Relaxed point defects in HfPbO3 (P21/c)

Each is one defect in a periodic cell, named by the atoms that it adds and removes. Nearby atoms may have rearranged, and its site needn't be the most stable one. Unless it was free, the lattice is the bulk crystal's, which may come from another functional.

N in place of one O atom (Hf16NO47Pb16, charge +1), loosely relaxed in r2SCAN+rVV10:
80
Lattice="-0.8537 0 10.7658 -9.9537 0 -5.3904 -0.4268 -10.4849 5.3829" pbc="T T T"
Hf -8.593 -0.01 -4.59
O -7.914 -1.39 -3.11
Hf -8.885 -2.859 -1.713
Pb -6.719 -0.111 -1.591
O -10.001 -4.318 -0.803
O -8.109 -1.328 -0.376
O -8.139 -6.625 -0.245
O -7.636 -3.938 -0.143
O -2.774 -1.276 0.126
O -0.391 -0.985 0.762
Hf -9.087 -5.032 1.016
Pb -6.711 -2.414 1.182
Pb -6.869 -7.722 1.285
Pb -3.882 -5.063 1.486
Hf -1.515 -2.424 1.703
O -9.772 -8.851 1.929
O -10.217 -3.578 1.884
O -8.328 -1.271 2.325
N -8.349 -9.09 2.4
O -8.419 -6.411 2.497
O -7.801 -3.885 2.536
O -2.958 -1.299 2.829
O -2.967 -6.56 2.851
O -2.465 -3.971 3.007
O -0.597 -6.938 3.512
O -0.581 -1.675 3.485
Hf -9.297 -2.858 3.655
Pb -6.873 -0.194 3.826
Hf -9.354 -7.919 3.894
Pb -6.919 -5.39 3.912
Pb -4.067 -8.055 4.164
Pb -4.067 -2.8 4.151
Hf -1.711 -5.453 4.389
Hf -1.692 -0.207 4.39
O -10.432 -9.51 4.601
O -10.423 -4.311 4.585
O -8.462 -1.401 4.983
O -8.514 -6.537 5.169
O -8.057 -3.945 5.244
O -8.055 -9.112 5.267
O -3.17 -1.303 5.518
O -3.19 -6.54 5.561
O -2.586 -9.106 5.719
O -2.682 -3.898 5.7
O -0.796 -6.217 6.199
O -0.793 -0.947 6.179
Hf -9.515 -10.266 6.386
Hf -9.513 -5.038 6.408
Pb -7.097 -2.52 6.616
Pb -7.119 -7.664 6.672
Pb -4.311 -5.011 6.849
Pb -4.249 -10.266 6.851
Hf -2.001 -7.578 7.082
Hf -1.925 -2.41 7.068
O -10.635 -8.805 7.274
O -10.656 -3.58 7.278
O -8.773 -6.536 7.816
O -8.26 -9.177 7.904
O -8.256 -3.974 7.94
O -3.426 -6.547 8.189
O -3.388 -1.317 8.203
O -2.809 -9.192 8.369
O -2.91 -3.963 8.394
O -1.096 -6.93 8.872
O -1.009 -1.685 8.865
Hf -9.72 -8.088 9.069
Pb -7.372 -5.459 9.343
Pb -4.519 -2.789 9.538
Pb -4.479 -8.066 9.558
Hf -2.158 -0.219 9.736
Hf -2.166 -5.41 9.791
O -10.845 -9.586 9.923
O -8.423 -9.238 10.536
O -3.618 -6.537 10.912
O -3.101 -9.136 11.081
O -3.132 -3.882 11.08
O -1.224 -6.204 11.562
Pb -4.721 -10.299 12.218
Hf -2.353 -7.66 12.473
O -3.333 -9.218 13.768

N in place of one O atom (Hf16NO47Pb16, charge +3, atomic moments summing to 1.5 μB), loosely relaxed in r2SCAN+rVV10:
80
Lattice="-0.8537 0 10.7658 -9.9537 0 -5.3904 -0.4268 -10.4849 5.3829" pbc="T T T"
Hf -8.53 -0.164 -4.344
O -7.761 -1.399 -2.981
Hf -8.844 -2.859 -1.664
Pb -6.558 -0.108 -1.45
O -10 -4.285 -0.775
O -8.097 -6.586 -0.27
O -8.063 -1.322 -0.308
O -7.63 -3.937 -0.112
O -2.797 -1.352 0.166
N -10.319 -8.765 0.704
O -0.391 -0.889 0.754
Hf -9.115 -5.03 1.018
Pb -6.902 -7.799 1.248
Pb -6.702 -2.443 1.246
Pb -3.832 -5.085 1.471
Hf -1.49 -2.446 1.725
O -10.23 -3.557 1.912
O -8.388 -6.536 2.436
O -8.313 -1.257 2.413
O -8.309 -9.227 2.536
O -7.864 -3.932 2.548
O -2.909 -6.581 2.829
O -2.897 -1.305 2.862
O -2.442 -3.954 2.989
O -0.511 -6.828 3.43
O -0.495 -1.623 3.444
Hf -9.312 -2.845 3.677
Hf -9.286 -7.924 3.888
Pb -6.883 -5.389 3.886
Pb -6.917 -0.177 3.904
Pb -4.138 -8.026 4.093
Pb -4.051 -2.78 4.157
Hf -1.709 -5.429 4.375
Hf -1.664 -0.2 4.4
O -10.411 -9.48 4.612
O -10.404 -4.323 4.583
O -0.397 -9.078 4.848
O -8.45 -6.555 5.136
O -8.516 -1.431 5.105
O -8.025 -3.958 5.242
O -8.025 -9.123 5.29
O -3.251 -6.512 5.507
O -3.147 -1.291 5.542
O -2.863 -9.139 5.69
O -2.67 -3.875 5.686
O -0.855 -6.187 6.18
O -0.751 -0.968 6.159
Hf -9.486 -10.288 6.402
Hf -9.485 -5.03 6.386
Pb -7.021 -7.679 6.643
Pb -7.01 -2.595 6.637
Pb -4.303 -4.964 6.838
Pb -4.339 -10.329 6.927
Hf -2.159 -7.558 7.022
Hf -1.926 -2.396 7.074
O -10.607 -3.568 7.28
O -10.641 -8.909 7.429
O -8.686 -6.52 7.782
O -8.184 -9.127 7.928
O -8.23 -3.977 7.959
O -3.464 -6.511 8.215
O -3.436 -1.35 8.243
O -2.826 -9.18 8.346
O -2.863 -3.967 8.39
O -1.041 -7.019 8.746
O -1.004 -1.576 8.892
Hf -9.609 -7.914 8.967
Pb -7.298 -5.395 9.383
Pb -4.474 -8.076 9.585
Pb -4.508 -2.901 9.564
Hf -2.12 -5.469 9.756
Hf -2.341 -0.289 9.75
O -8.711 -9.294 10.553
O -3.548 -6.563 10.91
O -3.067 -9.15 11.091
O -3.059 -3.934 11.076
O -1.121 -6.308 11.48
Pb -4.716 -10.304 12.207
Hf -2.316 -7.676 12.466
O -3.332 -9.247 13.792

N in place of one O atom (Hf16NO47Pb16, charge +2, atomic moments summing to 0.7 μB), loosely relaxed in r2SCAN+rVV10:
80
Lattice="-0.8537 0 10.7658 -9.9537 0 -5.3904 -0.4268 -10.4849 5.3829" pbc="T T T"
O -7.886 -1.222 -3.001
Hf -8.853 -2.75 -1.772
Pb -6.525 -0.11 -1.459
O -9.978 -4.288 -0.84
O -8.033 -6.503 -0.364
O -7.523 -3.823 -0.272
O -8.131 -1.307 -0.32
O -2.77 -1.315 0.126
O -0.368 -0.971 0.757
Hf -8.944 -4.818 0.861
Hf -9.113 -10.28 0.998
Pb -6.764 -7.649 1.205
Pb -6.679 -2.358 1.186
O -10.188 -6.503 1.259
Pb -3.906 -5.045 1.392
Hf -1.523 -2.398 1.649
O -10.183 -3.548 1.837
O -10.32 -9.02 2.043
N -9.106 -6.592 2.1
O -8.315 -1.325 2.377
O -7.768 -4.015 2.46
O -7.87 -9.043 2.59
O -2.963 -6.494 2.817
O -2.99 -1.329 2.823
O -2.51 -3.931 2.913
O -0.578 -6.87 3.527
O -0.611 -1.67 3.465
Hf -9.301 -2.83 3.65
Hf -9.396 -8.15 3.787
Pb -6.946 -0.179 3.931
Pb -6.847 -5.334 3.996
Pb -4.114 -2.769 4.143
Hf -1.72 -5.308 4.196
Pb -3.955 -7.969 4.258
Hf -1.753 -0.24 4.412
O -10.417 -4.332 4.528
O -10.49 -9.587 4.675
O -8.485 -6.571 4.901
O -8.558 -1.339 5.065
O -8.016 -3.908 5.183
O -8.115 -9.182 5.294
O -3.233 -1.304 5.541
O -2.706 -6.525 5.604
O -2.615 -3.874 5.599
O -2.712 -9.196 5.765
O -0.832 -0.973 6.196
Hf -9.534 -5.01 6.334
Hf -9.549 -10.305 6.426
Pb -7.158 -7.696 6.602
Pb -7.138 -2.398 6.581
Pb -4.356 -10.352 6.841
Pb -4.181 -5.105 6.783
Hf -1.942 -2.42 7.064
Hf -1.981 -7.835 7.218
O -10.656 -3.556 7.237
O -10.659 -8.802 7.312
O -8.765 -6.511 7.677
O -8.285 -3.901 7.844
O -8.29 -9.18 7.965
O -3.454 -6.613 8.21
O -3.363 -1.298 8.216
O -2.9 -4.005 8.32
O -2.989 -9.247 8.435
O -1.006 -1.691 8.869
O -1.162 -7.064 9.026
Hf -9.738 -8.044 9.069
Pb -7.313 -5.396 9.166
Pb -4.507 -2.804 9.491
Pb -4.561 -8.058 9.591
Hf -2.169 -5.462 9.776
Hf -2.136 -0.215 9.771
O -10.862 -9.497 10.001
O -8.467 -9.147 10.661
O -3.626 -6.551 10.916
O -3.126 -3.897 11.023
O -3.14 -9.137 11.122
O -1.245 -6.162 11.591
Pb -4.734 -10.269 12.282
Hf -2.362 -7.651 12.466
O -3.34 -9.169 13.826

N in place of one O atom (Hf16NO47Pb16, charge -1), loosely relaxed in r2SCAN+rVV10:
80
Lattice="-0.8537 0 10.7658 -9.9537 0 -5.3904 -0.4268 -10.4849 5.3829" pbc="T T T"
O -7.924 -1.315 -3.025
Hf -8.879 -2.842 -1.699
Pb -6.518 -0.218 -1.488
O -9.986 -4.317 -0.829
O -8.129 -6.583 -0.366
O -8.134 -1.352 -0.326
O -7.602 -3.938 -0.137
O -2.768 -1.303 0.13
O -0.394 -0.937 0.805
Hf -9.087 -10.28 0.989
Hf -9.048 -5.06 1.025
Pb -6.728 -7.65 1.249
Pb -6.732 -2.404 1.222
Pb -3.87 -5.056 1.472
Hf -1.5 -2.419 1.69
O -10.201 -8.797 1.862
O -10.191 -3.561 1.881
N -8.256 -6.516 2.391
O -8.35 -1.232 2.368
O -7.838 -9.253 2.523
O -7.799 -3.836 2.566
O -2.971 -6.559 2.83
O -2.961 -1.314 2.821
O -2.468 -3.972 3.004
O -0.613 -6.94 3.503
O -0.601 -1.696 3.499
Hf -9.247 -8.03 3.647
Hf -9.296 -2.832 3.688
Pb -6.945 -5.461 3.866
Pb -6.961 -0.167 3.905
Pb -4.08 -8.048 4.155
Pb -4.071 -2.805 4.154
Hf -1.7 -5.447 4.393
Hf -1.693 -0.199 4.379
O -10.406 -9.557 4.556
O -10.431 -4.312 4.563
O -8.571 -6.603 5.124
O -8.547 -1.344 5.059
O -8.014 -9.18 5.218
O -8.083 -3.939 5.238
O -3.182 -6.55 5.524
O -3.168 -1.304 5.517
O -2.683 -9.135 5.691
O -2.679 -3.892 5.695
O -0.81 -6.168 6.197
O -0.805 -0.929 6.193
Hf -9.515 -10.255 6.353
Hf -9.519 -5.046 6.375
Pb -7.157 -7.658 6.598
Pb -7.17 -2.453 6.591
Pb -4.289 -5.056 6.846
Pb -4.285 -10.291 6.85
Hf -1.914 -7.657 7.079
Hf -1.908 -2.419 7.074
O -10.639 -8.792 7.25
O -10.64 -3.559 7.256
O -8.776 -6.513 7.76
O -8.266 -9.146 7.915
O -8.269 -3.943 7.932
O -3.391 -6.561 8.212
O -3.387 -1.327 8.207
O -2.885 -9.215 8.382
O -2.883 -3.974 8.386
O -1.028 -6.943 8.892
O -1.024 -1.688 8.883
Hf -9.732 -8.066 9.067
Pb -7.37 -5.444 9.296
Pb -4.508 -8.055 9.535
Pb -4.5 -2.817 9.53
Hf -2.139 -5.458 9.762
Hf -2.142 -0.211 9.763
O -10.859 -9.554 9.942
O -8.504 -9.169 10.609
O -3.625 -6.544 10.901
O -3.113 -9.132 11.074
O -3.119 -3.892 11.077
O -1.26 -6.17 11.581
Pb -4.717 -10.306 12.225
Hf -2.361 -7.658 12.457
O -3.33 -9.217 13.765

N in place of one O atom (Hf16NO47Pb16, atomic moments summing to 0.8 μB), relaxed in r2SCAN+rVV10:
80
Lattice="-0.8537 0 10.7658 -9.9537 0 -5.3904 -0.4268 -10.4849 5.3829" pbc="T T T"
O -7.937 -1.348 -3.049
Hf -8.881 -2.848 -1.715
Pb -6.618 -0.175 -1.514
O -9.997 -4.313 -0.816
O -8.146 -6.592 -0.3
O -8.126 -1.342 -0.335
O -7.622 -3.929 -0.149
O -2.768 -1.298 0.134
O -0.395 -0.944 0.803
Hf -9.071 -10.326 0.937
Hf -9.087 -5.029 1
Pb -6.753 -7.68 1.241
Pb -6.724 -2.419 1.211
Pb -3.871 -5.057 1.472
Hf -1.507 -2.419 1.693
O -10.125 -8.789 1.869
O -10.209 -3.555 1.881
O -8.366 -6.453 2.407
O -8.343 -1.269 2.362
N -7.896 -9.141 2.506
O -7.823 -3.895 2.543
O -2.975 -6.562 2.832
O -2.968 -1.317 2.828
O -2.468 -3.974 3.007
O -0.609 -6.936 3.509
O -0.599 -1.694 3.499
Hf -9.301 -2.83 3.679
Hf -9.312 -8.037 3.756
Pb -6.938 -5.419 3.899
Pb -6.926 -0.183 3.887
Pb -4.069 -8.056 4.165
Pb -4.075 -2.811 4.155
Hf -1.714 -5.452 4.386
Hf -1.707 -0.213 4.386
O -10.421 -9.549 4.581
O -10.419 -4.312 4.57
O -8.526 -1.35 5.047
O -8.532 -6.577 5.096
O -8.053 -3.936 5.233
O -8.058 -9.162 5.274
O -3.177 -6.553 5.53
O -3.185 -1.303 5.519
O -2.649 -9.133 5.702
O -2.687 -3.893 5.699
O -0.813 -6.167 6.2
O -0.812 -0.94 6.193
Hf -9.525 -10.27 6.392
Hf -9.516 -5.043 6.379
Pb -7.148 -7.671 6.631
Pb -7.147 -2.461 6.607
Pb -4.27 -10.282 6.852
Pb -4.289 -5.06 6.852
Hf -1.898 -7.655 7.079
Hf -1.931 -2.415 7.075
O -10.642 -8.799 7.265
O -10.646 -3.571 7.259
O -8.777 -6.532 7.772
O -8.269 -9.174 7.918
O -8.267 -3.962 7.923
O -3.378 -6.562 8.204
O -3.394 -1.318 8.21
O -2.858 -9.218 8.384
O -2.898 -3.969 8.391
O -1.039 -6.931 8.892
O -1.025 -1.69 8.884
Hf -9.727 -8.074 9.068
Pb -7.379 -5.45 9.313
Pb -4.485 -8.057 9.532
Pb -4.508 -2.805 9.536
Hf -2.147 -5.442 9.771
Hf -2.146 -0.21 9.761
O -10.847 -9.567 9.937
O -8.461 -9.176 10.56
O -3.618 -6.541 10.903
O -3.108 -9.133 11.078
O -3.118 -3.889 11.076
O -1.24 -6.183 11.575
Pb -4.715 -10.295 12.229
Hf -2.361 -7.656 12.464
O -3.324 -9.216 13.77
